Relaxed structures: P6/mmm YCo5(10-10) on Fd-3m Si(100)

3 cells of YCo5(10-10) on 4 of Si(100), with [0001] along [011]; the film is strained by +4.0% and −1.2% in the plane and −1.6% along its normal. The learned potential PET-MAD placed the film on the substrate, for up to three pairs of terminations. DFT then relaxed up to 6 Å on each side of the interface, with the rest of the substrate held and the rest of the film rigid, and the same atoms of each slab alone.

The interface (45 Co, 8 H, 68 Si and 9 Y atoms), relaxed in r2SCAN+rVV10:
130
Lattice="3.8403 0 0 0 15.3612 0 0 0 50.4" pbc="T T F"
H 1.923 1.659 7.682
H 1.923 5.5 7.682
H 1.923 9.34 7.682
H 1.923 13.18 7.682
H 1.915 3.691 8.832
H 1.915 7.531 8.832
H 1.915 11.371 8.832
H 1.915 15.211 8.832
Si 1.92 2.223 9.056
Si 1.92 6.063 9.056
Si 1.92 9.904 9.056
Si 1.92 13.744 9.056
Si 3.839 1.895 10.347
Si 3.839 5.736 10.347
Si 3.839 9.576 10.347
Si 3.839 13.416 10.347
Si 0 3.818 11.703
Si 0 7.658 11.703
Si 0 11.498 11.703
Si 0 15.339 11.703
Si 1.92 0.002 13.059
Si 1.92 3.842 13.059
Si 1.92 7.683 13.059
Si 1.92 11.523 13.059
Si 1.92 1.92 14.414
Si 1.92 5.76 14.414
Si 1.92 9.601 14.414
Si 1.92 13.441 14.414
Si 0 1.92 15.772
Si 0 5.76 15.772
Si 0 9.601 15.772
Si 0 13.441 15.772
Si 0 0 17.13
Si 0 3.84 17.13
Si 0 7.681 17.13
Si 0 11.521 17.13
Si 1.92 0 18.487
Si 1.92 3.84 18.487
Si 1.92 7.681 18.487
Si 1.92 11.521 18.487
Si 1.92 1.92 19.845
Si 1.92 5.76 19.845
Si 1.92 9.601 19.845
Si 1.92 13.441 19.845
Si 0 1.92 21.203
Si 0 5.76 21.203
Si 0 9.601 21.203
Si 0 13.441 21.203
Si 0 0 22.56
Si 0 3.84 22.56
Si 0 7.681 22.56
Si 0 11.521 22.56
Si 1.92 0 23.918
Si 1.92 3.84 23.918
Si 1.92 7.681 23.918
Si 1.92 11.521 23.918
Si 1.92 1.92 25.276
Si 1.92 5.76 25.276
Si 1.92 9.601 25.276
Si 1.92 13.441 25.276
Si 3.82 1.943 26.633
Si 0.008 5.759 26.639
Si 0 13.434 26.629
Si 0.013 9.588 26.657
Si 3.701 0.004 27.961
Si 0.022 3.849 28.02
Si 0.046 7.659 28.038
Si 0.07 11.529 28.02
Si 1.75 15.212 29.346
Si 1.951 3.837 29.371
Si 1.976 7.591 29.4
Si 2.024 11.57 29.435
Si 0.45 13.387 30.327
Si 2.096 5.654 30.928
Si 2.122 9.924 31.045
Si 2.068 1.303 31.119
Co 2.357 12.959 31.342
Co 2.118 3.442 31.569
Co 2.141 7.802 31.601
Co 0.176 1.861 32.324
Co 0.207 4.375 32.347
Co 0.219 6.798 32.327
Co 0.229 9.315 32.293
Co 0.387 11.89 32.324
Co 0.317 14.581 32.34
Co 2.221 0.323 33.173
Co 2.155 5.608 33.246
Co 2.268 10.784 33.159
Y 2.163 2.944 34.437
Y 2.292 13.226 34.373
Co 0.299 0.421 34.493
Y 2.188 8.14 34.453
Co 0.331 10.678 34.5
Co 0.254 5.544 34.568
Co 2.223 0.4 35.885
Co 2.188 5.526 35.924
Co 2.245 10.68 35.882
Co 0.293 1.688 36.578
Co 0.28 4.254 36.591
Co 0.283 6.827 36.589
Co 0.302 9.401 36.584
Co 0.313 11.963 36.572
Co 0.305 14.486 36.569
Co 2.218 2.984 37.263
Co 2.218 8.104 37.263
Co 2.218 13.225 37.263
Y 2.218 0.424 38.662
Co 0.298 2.984 38.662
Y 2.218 5.544 38.662
Co 0.298 8.104 38.662
Y 2.218 10.665 38.662
Co 0.298 13.225 38.662
Co 2.218 2.984 40.06
Co 2.218 8.104 40.06
Co 2.218 13.225 40.06
Co 0.298 1.704 40.76
Co 0.298 4.264 40.76
Co 0.298 6.824 40.76
Co 0.298 9.384 40.76
Co 0.298 11.945 40.76
Co 0.298 14.505 40.76
Co 2.218 0.424 41.459
Co 2.218 5.544 41.459
Co 2.218 10.665 41.459
Co 0.298 0.424 42.858
Y 2.218 2.984 42.858
Co 0.298 5.544 42.858
Y 2.218 8.104 42.858
Co 0.298 10.665 42.858
Y 2.218 13.225 42.858

The strained slab of P6/mmm YCo5(10-10) alone (45 Co and 9 Y atoms), relaxed in r2SCAN+rVV10:
54
Lattice="3.8403 0 0 0 15.3612 0 0 0 25.6" pbc="T T F"
Co 2.209 2.832 7.31
Co 2.209 7.953 7.31
Co 2.209 13.073 7.31
Co 0.289 1.542 7.901
Co 0.289 4.122 7.901
Co 0.289 6.663 7.901
Co 0.289 9.243 7.901
Co 0.289 11.783 7.901
Co 0.289 14.363 7.901
Co 2.209 0.272 8.456
Co 2.209 5.393 8.456
Co 2.209 10.513 8.456
Co 0.289 0.272 10.041
Y 2.209 2.832 9.993
Co 0.289 5.393 10.041
Y 2.209 7.953 9.993
Co 0.289 10.513 10.041
Y 2.209 13.073 9.993
Co 2.209 0.272 11.439
Co 2.209 5.393 11.439
Co 2.209 10.513 11.439
Co 0.289 1.555 12.108
Co 0.289 4.11 12.108
Co 0.289 6.675 12.108
Co 0.289 9.23 12.108
Co 0.289 11.796 12.108
Co 0.289 14.351 12.108
Co 2.209 2.832 12.8
Co 2.209 7.953 12.8
Co 2.209 13.073 12.8
Y 2.209 0.272 14.199
Co 0.289 2.832 14.199
Y 2.209 5.393 14.199
Co 0.289 7.953 14.199
Y 2.209 10.513 14.199
Co 0.289 13.073 14.199
Co 2.209 2.832 15.597
Co 2.209 7.953 15.597
Co 2.209 13.073 15.597
Co 0.289 1.552 16.297
Co 0.289 4.112 16.297
Co 0.289 6.673 16.297
Co 0.289 9.233 16.297
Co 0.289 11.793 16.297
Co 0.289 14.353 16.297
Co 2.209 0.272 16.996
Co 2.209 5.393 16.996
Co 2.209 10.513 16.996
Co 0.289 0.272 18.394
Y 2.209 2.832 18.394
Co 0.289 5.393 18.394
Y 2.209 7.953 18.394
Co 0.289 10.513 18.394
Y 2.209 13.073 18.394

The interface (45 Co, 8 H, 68 Si and 9 Y atoms), relaxed in r2SCAN+rVV10:
130
Lattice="3.8403 0 0 0 15.3612 0 0 0 50.4" pbc="T T F"
H 1.923 1.659 7.066
H 1.923 5.5 7.066
H 1.923 9.34 7.066
H 1.923 13.18 7.066
H 1.915 3.691 8.215
H 1.915 7.531 8.215
H 1.915 11.371 8.215
H 1.915 15.211 8.215
Si 1.92 2.223 8.439
Si 1.92 6.063 8.439
Si 1.92 9.904 8.439
Si 1.92 13.744 8.439
Si 3.839 1.895 9.73
Si 3.839 5.736 9.73
Si 3.839 9.576 9.73
Si 3.839 13.416 9.73
Si 0 3.818 11.087
Si 0 7.658 11.087
Si 0 11.498 11.087
Si 0 15.339 11.087
Si 1.92 0.002 12.443
Si 1.92 3.842 12.443
Si 1.92 7.683 12.443
Si 1.92 11.523 12.443
Si 1.92 1.92 13.797
Si 1.92 5.76 13.797
Si 1.92 9.601 13.797
Si 1.92 13.441 13.797
Si 0 1.92 15.155
Si 0 5.76 15.155
Si 0 9.601 15.155
Si 0 13.441 15.155
Si 0 0 16.513
Si 0 3.84 16.513
Si 0 7.681 16.513
Si 0 11.521 16.513
Si 1.92 0 17.871
Si 1.92 3.84 17.871
Si 1.92 7.681 17.871
Si 1.92 11.521 17.871
Si 1.92 1.92 19.229
Si 1.92 5.76 19.229
Si 1.92 9.601 19.229
Si 1.92 13.441 19.229
Si 0 1.92 20.586
Si 0 5.76 20.586
Si 0 9.601 20.586
Si 0 13.441 20.586
Si 0 0 21.944
Si 0 3.84 21.944
Si 0 7.681 21.944
Si 0 11.521 21.944
Si 1.92 0 23.302
Si 1.92 3.84 23.302
Si 1.92 7.681 23.302
Si 1.92 11.521 23.302
Si 1.92 1.92 24.66
Si 1.92 5.76 24.66
Si 1.92 9.601 24.66
Si 1.92 13.441 24.66
Si 0 1.894 26.009
Si 3.84 5.762 25.997
Si 0 9.623 26.011
Si 0 13.442 26.04
Si 3.837 3.826 27.313
Si 3.838 7.694 27.323
Si 0 0 27.414
Si 3.84 11.521 27.412
Si 1.917 3.844 28.662
Si 1.917 7.675 28.676
Si 1.92 0.008 28.826
Si 1.92 11.518 28.824
Si 1.916 5.753 29.985
Si 1.916 2.014 30.099
Si 1.916 9.519 30.105
Si 1.918 13.444 30.219
Y 3.834 0.516 31.998
Y 3.834 11.09 31.979
Co 1.914 2.934 32.209
Y 3.835 5.811 32.234
Co 1.914 8.669 32.228
Co 1.913 13.474 32.398
Co 3.834 3.226 33.589
Co 3.834 8.396 33.598
Co 3.833 13.484 33.718
Co 1.913 1.934 34.249
Co 1.913 4.497 34.269
Co 1.913 7.117 34.271
Co 1.913 9.687 34.255
Co 1.913 12.184 34.331
Co 1.913 14.789 34.326
Co 3.833 0.695 34.87
Co 3.833 5.807 34.907
Co 3.833 10.922 34.866
Co 1.913 0.692 36.391
Y 3.833 3.246 36.376
Co 1.913 5.809 36.368
Y 3.833 8.372 36.378
Co 1.913 10.926 36.394
Y 3.833 13.489 36.414
Co 3.833 0.688 37.791
Co 3.833 5.809 37.791
Co 3.833 10.929 37.791
Co 1.913 1.968 38.49
Co 1.913 4.529 38.49
Co 1.913 7.089 38.49
Co 1.913 9.649 38.49
Co 1.913 12.209 38.49
Co 1.913 14.77 38.49
Co 3.833 3.249 39.19
Co 3.833 8.369 39.19
Co 3.833 13.489 39.19
Y 3.833 0.688 40.588
Co 1.913 3.249 40.588
Y 3.833 5.809 40.588
Co 1.913 8.369 40.588
Y 3.833 10.929 40.588
Co 1.913 13.489 40.588
Co 3.833 3.249 41.987
Co 3.833 8.369 41.987
Co 3.833 13.489 41.987
Co 1.913 1.968 42.686
Co 1.913 4.529 42.686
Co 1.913 7.089 42.686
Co 1.913 9.649 42.686
Co 1.913 12.209 42.686
Co 1.913 14.77 42.686
Co 3.833 0.688 43.386
Co 3.833 5.809 43.386
Co 3.833 10.929 43.386

The strained slab of P6/mmm YCo5(10-10) alone (45 Co and 9 Y atoms), relaxed in r2SCAN+rVV10:
54
Lattice="3.8403 0 0 0 15.3612 0 0 0 25.6" pbc="T T F"
Y 3.834 0.689 7.207
Y 3.834 5.809 7.207
Y 3.834 10.93 7.207
Co 1.913 3.249 7.302
Co 1.913 8.37 7.302
Co 1.913 13.49 7.302
Co 3.833 3.249 8.59
Co 3.833 8.37 8.59
Co 3.833 13.49 8.59
Co 1.913 1.962 9.295
Co 1.913 4.536 9.295
Co 1.913 7.082 9.295
Co 1.913 9.657 9.295
Co 1.913 12.203 9.295
Co 1.913 14.777 9.295
Co 3.833 0.689 9.906
Co 3.833 5.809 9.906
Co 3.833 10.93 9.906
Co 1.913 0.689 11.399
Y 3.833 3.249 11.405
Co 1.913 5.809 11.399
Y 3.833 8.37 11.405
Co 1.913 10.93 11.399
Y 3.833 13.49 11.405
Co 3.833 0.689 12.8
Co 3.833 5.809 12.8
Co 3.833 10.93 12.8
Co 1.913 1.969 13.499
Co 1.913 4.529 13.499
Co 1.913 7.09 13.499
Co 1.913 9.65 13.499
Co 1.913 12.21 13.499
Co 1.913 14.77 13.499
Co 3.833 3.249 14.199
Co 3.833 8.37 14.199
Co 3.833 13.49 14.199
Y 3.833 0.689 15.597
Co 1.913 3.249 15.597
Y 3.833 5.809 15.597
Co 1.913 8.37 15.597
Y 3.833 10.93 15.597
Co 1.913 13.49 15.597
Co 3.833 3.249 16.996
Co 3.833 8.37 16.996
Co 3.833 13.49 16.996
Co 1.913 1.969 17.695
Co 1.913 4.529 17.695
Co 1.913 7.09 17.695
Co 1.913 9.65 17.695
Co 1.913 12.21 17.695
Co 1.913 14.77 17.695
Co 3.833 0.689 18.394
Co 3.833 5.809 18.394
Co 3.833 10.93 18.394
